Relaxed point defects in MnTaO4 (P-1)

Each is one defect in a periodic cell, named by the atoms that it adds and removes. Nearby atoms may have rearranged, and its site needn't be the most stable one. Unless it was free, the lattice is the bulk crystal's, which may come from another functional.

One O vacancy (Mn16O63Ta16, net moment 2 μB), relaxed in r2SCANh:
95
Lattice="0.3071 9.9584 0.0004 8.8465 -14.9354 0.0025 -0.6567 4.4097 -11.3266" pbc="T T T"
O 7.116 -5.156 -10.784
O 2.564 -0.224 -10.754
O 7.251 -0.19 -10.757
O 5.286 1.638 -10.75
O 2.764 4.759 -10.768
O 0.721 6.53 -10.675
O 5.101 -3.399 -10.649
O 0.889 11.515 -10.643
Ta 6.082 -6.742 -10.44
Ta 1.885 8.159 -10.382
Ta 6.264 -1.77 -10.315
Ta 1.743 3.207 -10.314
Mn 3.966 0.727 -9.514
Mn 8.321 -9.219 -9.426
Mn 4.167 5.755 -9.425
Mn -0.326 10.702 -9.358
O 7.335 -7.604 -9.308
O 3.134 7.314 -9.253
O 7.519 -2.663 -9.224
O 5.182 4.128 -9.187
O 0.526 4.161 -9.221
O 0.638 9.032 -9.138
O 5.103 -1.002 -9.049
O 2.77 2.403 -8.966
O 7.303 -9.841 -7.921
O 7.45 -5.04 -7.913
O 3.212 5.025 -7.883
Mn 8.385 -6.699 -7.776
O 2.982 -0.112 -7.816
O 5.209 1.798 -7.753
O 5.03 -3.252 -7.697
Mn 4.289 3.426 -7.655
O 0.716 6.764 -7.743
Mn 4.049 -1.647 -7.582
O 0.533 1.426 -7.641
Mn -0.38 3.349 -7.499
Ta 2.102 1.175 -6.755
Ta 6.449 0.884 -6.654
Ta 1.99 5.89 -6.676
Ta 6.337 -4.064 -6.632
O 7.314 -7.413 -6.38
O 7.399 -2.472 -6.271
O 2.761 -2.4 -6.304
O 3.134 2.703 -6.309
O 5.318 -5.638 -6.202
O 5.422 -0.662 -6.199
O 1.019 4.332 -6.229
O 2.576 -0.051 -5.297
O 7.313 -9.909 -5.1
O 7.558 -4.953 -5.13
O 3.105 5.133 -5.053
O 1.045 1.911 -5.034
O 1.05 6.876 -5.009
O 5.449 -3.187 -4.929
O 5.629 1.84 -4.945
Ta 6.486 -6.48 -4.722
Ta 6.626 -1.529 -4.688
Ta 2.012 -1.679 -4.561
Ta 2.15 3.531 -4.622
Mn 0.113 11.027 -3.766
Mn 8.706 -8.914 -3.733
Mn 4.317 -3.971 -3.663
O 7.721 -7.343 -3.575
O 7.936 -2.341 -3.599
Mn 4.526 1.106 -3.596
O 3.428 2.652 -3.571
O 3.321 -2.331 -3.48
O 1.063 9.365 -3.534
O 5.329 -5.576 -3.429
O 5.444 -0.566 -3.433
O 0.941 4.447 -3.445
O 7.801 -9.652 -2.216
O 3.321 -4.677 -2.174
O 7.984 -4.654 -2.24
O 3.46 0.303 -2.224
O 5.341 -7.877 -2.061
O 5.526 -2.899 -2.1
O 1.032 2.079 -2.133
O 1.203 7.088 -2.149
Mn -0.008 3.659 -1.958
Mn 0.133 8.659 -1.981
Mn 4.346 -6.288 -1.898
Mn 4.514 -1.309 -1.895
Ta 6.654 -8.697 -0.955
Ta 6.774 -3.762 -0.971
Ta 2.233 1.198 -0.967
Ta 2.389 6.217 -0.949
O 7.663 -12.069 -0.728
O 7.798 -7.086 -0.706
O 3.417 2.854 -0.682
O 5.767 -5.326 -0.569
O 3.303 -2.138 -0.63
O 1.25 -0.365 -0.64
O 5.926 -0.322 -0.617
O 1.399 4.636 -0.607
